Relaxed structures: P-3m1 Hf2N2S(01-11) on I41/amd ThCl4(101)

2 cells of Hf2N2S(01-11) on 1 of ThCl4(101), with [1-213] along [1-1-1]; the film is strained by −0.3% and −4.8% in the plane and +2.5% along its normal. The learned potential PET-MAD placed the film on the substrate, for up to three pairs of terminations. DFT then relaxed up to 6 Å on each side of the interface, with the rest of the substrate held and the rest of the film rigid, and the same atoms of each slab alone.

The interface (32 Cl, 32 Hf, 32 N, 16 S and 8 Th atoms), relaxed in r2SCAN+rVV10:
120
Lattice="7.0828 0 0 1.9781 6.8009 0 0 0 57.6" pbc="T T F"
Cl 1.329 1.014 6.758
Cl 4.927 3.7 7.567
Cl 4.715 0.202 8.006
Cl 1.523 4.472 8.012
Th 2.759 2.068 8.597
Th 6.336 4.753 9.764
Cl 7.585 2.384 10.291
Cl 4.401 6.602 10.282
Cl 4.152 3.109 10.684
Cl 8.216 6.18 11.136
Cl 6.011 4.511 12.703
Cl 1.096 0.822 13.249
Cl 4.637 1.496 13.605
Cl 2.731 4.035 13.605
Th 7.912 5.939 14.035
Th 2.393 1.796 15.439
Cl 7.574 3.7 15.869
Cl 5.668 6.239 15.869
Cl 0.149 0.112 16.224
Cl 4.295 3.223 16.77
Cl 2.054 1.542 18.322
Cl 6.2 4.654 18.868
Cl 5.858 1.065 19.224
Cl 2.659 5.327 19.224
Th 3.956 2.969 19.653
Th 7.498 5.628 21.058
Cl 3.618 0.731 21.487
Cl 1.712 3.27 21.487
Cl 5.253 3.943 21.843
Cl 0.338 0.254 22.389
Cl 7.213 5.309 23.979
Cl 2.18 1.717 24.539
Cl 5.63 2.269 24.671
Cl 3.822 4.961 24.827
Th 7.062 0.093 25.225
Th 3.54 2.767 26.787
Cl 4.692 0.282 27.07
Cl 1.887 4.931 27.387
Cl 1.018 1.449 27.457
Cl 5.799 3.883 27.705
N 3.342 2.698 29.078
N 4.255 6.137 29.442
Hf 1.961 1.249 30.048
Hf 2.946 4.68 30.044
S 6.455 0.056 30.119
Hf 5.07 2.265 30.232
S 7.548 3.469 30.241
Hf 6.003 5.655 30.335
N 3.785 0.858 31.033
N 4.732 4.104 31.037
N 1.44 1.343 32.115
N 2.438 4.77 32.112
Hf 1.121 3.278 32.873
Hf 2.117 6.686 32.886
S 5.742 2.074 33.011
S 6.695 5.481 32.965
Hf 3.256 0.881 33.092
Hf 4.239 4.266 33.098
N 2.947 2.796 33.851
N 3.941 6.195 33.858
N 7.713 3.366 34.969
N 8.702 6.766 34.969
S 3.949 0.678 35.834
Hf 6.422 1.883 35.753
S 4.938 4.079 35.834
Hf 7.411 5.283 35.753
Hf 2.464 2.876 35.911
Hf 3.453 6.277 35.911
N 1.173 1.393 36.696
N 2.162 4.793 36.696
N 5.97 1.988 37.822
N 6.959 5.388 37.822
Hf 4.678 0.505 38.607
Hf 5.668 3.906 38.607
S 3.194 2.701 38.688
S 4.183 6.101 38.688
Hf 0.721 1.498 38.764
Hf 1.71 4.899 38.764
N 6.512 0.014 39.55
N 7.501 3.415 39.55
N 4.226 0.61 40.676
N 5.215 4.01 40.676
S 1.451 1.323 41.541
Hf 3.924 2.528 41.46
S 2.44 4.723 41.541
Hf 4.913 5.928 41.46
Hf 6.06 0.12 41.617
Hf 7.049 3.521 41.617
N 5.758 2.037 42.403
N 6.747 5.438 42.403
N 3.471 2.633 43.529
N 4.461 6.033 43.529
Hf 2.18 1.15 44.313
Hf 3.17 4.55 44.313
S 7.779 3.346 44.394
S 8.768 6.746 44.394
Hf 5.305 2.143 44.47
Hf 6.294 5.543 44.47
N 4.014 0.659 45.256
N 5.003 4.06 45.256
N 1.728 1.219 46.376
N 2.717 4.62 46.376
Hf 1.416 3.146 47.108
Hf 2.405 6.546 47.108
S 5.998 1.943 47.202
S 6.987 5.343 47.202
Hf 3.537 0.742 47.357
Hf 4.526 4.142 47.357
N 3.226 2.665 48.143
N 4.215 6.065 48.143
N 7.947 3.235 49.104
N 8.936 6.635 49.104
Hf 6.677 1.764 49.861
Hf 7.666 5.165 49.861
Hf 2.607 2.759 50.198
Hf 3.596 6.159 50.198
S 4.282 0.564 50.319
S 5.271 3.965 50.319
N 1.266 1.29 50.904
N 2.255 4.691 50.904

The strained slab of P-3m1 Hf2N2S(01-11) alone (32 Hf, 32 N and 16 S atoms), relaxed in r2SCAN+rVV10:
80
Lattice="7.0828 0 0 1.9781 6.8009 0 0 0 35.84" pbc="T T F"
N 3.397 2.723 7.136
N 4.386 6.123 7.136
S 6.466 0.046 7.657
S 7.455 3.447 7.657
Hf 2.064 1.253 7.833
Hf 3.053 4.653 7.833
Hf 5.079 2.246 8.16
Hf 6.068 5.647 8.16
N 3.806 0.774 8.921
N 4.795 4.175 8.921
N 1.425 1.359 9.884
N 2.414 4.759 9.884
Hf 1.128 3.276 10.68
Hf 2.117 6.676 10.68
S 5.748 2.071 10.835
S 6.737 5.471 10.835
Hf 3.248 0.869 10.916
Hf 4.237 4.27 10.916
N 2.94 2.794 11.654
N 3.929 6.194 11.654
N 7.725 3.358 12.777
N 8.714 6.759 12.777
S 3.961 0.671 13.642
Hf 6.434 1.876 13.561
S 4.95 4.071 13.642
Hf 7.423 5.276 13.561
Hf 2.476 2.869 13.718
Hf 3.465 6.269 13.718
N 1.185 1.385 14.504
N 2.174 4.785 14.504
N 5.982 1.98 15.63
N 6.971 5.381 15.63
Hf 4.691 0.498 16.414
Hf 5.68 3.898 16.414
S 3.207 2.693 16.495
S 4.196 6.094 16.495
Hf 0.733 1.491 16.571
Hf 1.722 4.891 16.571
N 6.525 0.007 17.357
N 7.514 3.407 17.357
N 4.238 0.603 18.483
N 5.227 4.003 18.483
S 1.463 1.315 19.348
Hf 3.936 2.52 19.267
S 2.452 4.716 19.348
Hf 4.925 5.921 19.267
Hf 6.072 0.113 19.425
Hf 7.061 3.513 19.425
N 5.77 2.03 20.21
N 6.759 5.43 20.21
N 3.484 2.625 21.336
N 4.473 6.026 21.336
Hf 2.193 1.142 22.121
Hf 3.182 4.543 22.121
S 7.792 3.338 22.202
S 8.78 6.739 22.202
Hf 5.318 2.135 22.278
Hf 6.307 5.536 22.278
N 4.027 0.652 23.064
N 5.016 4.052 23.064
N 1.74 1.212 24.183
N 2.729 4.612 24.183
Hf 1.428 3.138 24.915
Hf 2.417 6.539 24.915
S 6.01 1.935 25.01
S 6.999 5.336 25.01
Hf 3.549 0.734 25.165
Hf 4.538 4.135 25.165
N 3.238 2.657 25.95
N 4.227 6.058 25.95
N 7.959 3.227 26.912
N 8.948 6.628 26.912
Hf 6.689 1.757 27.668
Hf 7.678 5.157 27.668
Hf 2.62 2.751 28.006
Hf 3.609 6.152 28.006
S 4.294 0.557 28.126
S 5.283 3.957 28.126
N 1.279 1.283 28.712
N 2.268 4.683 28.712
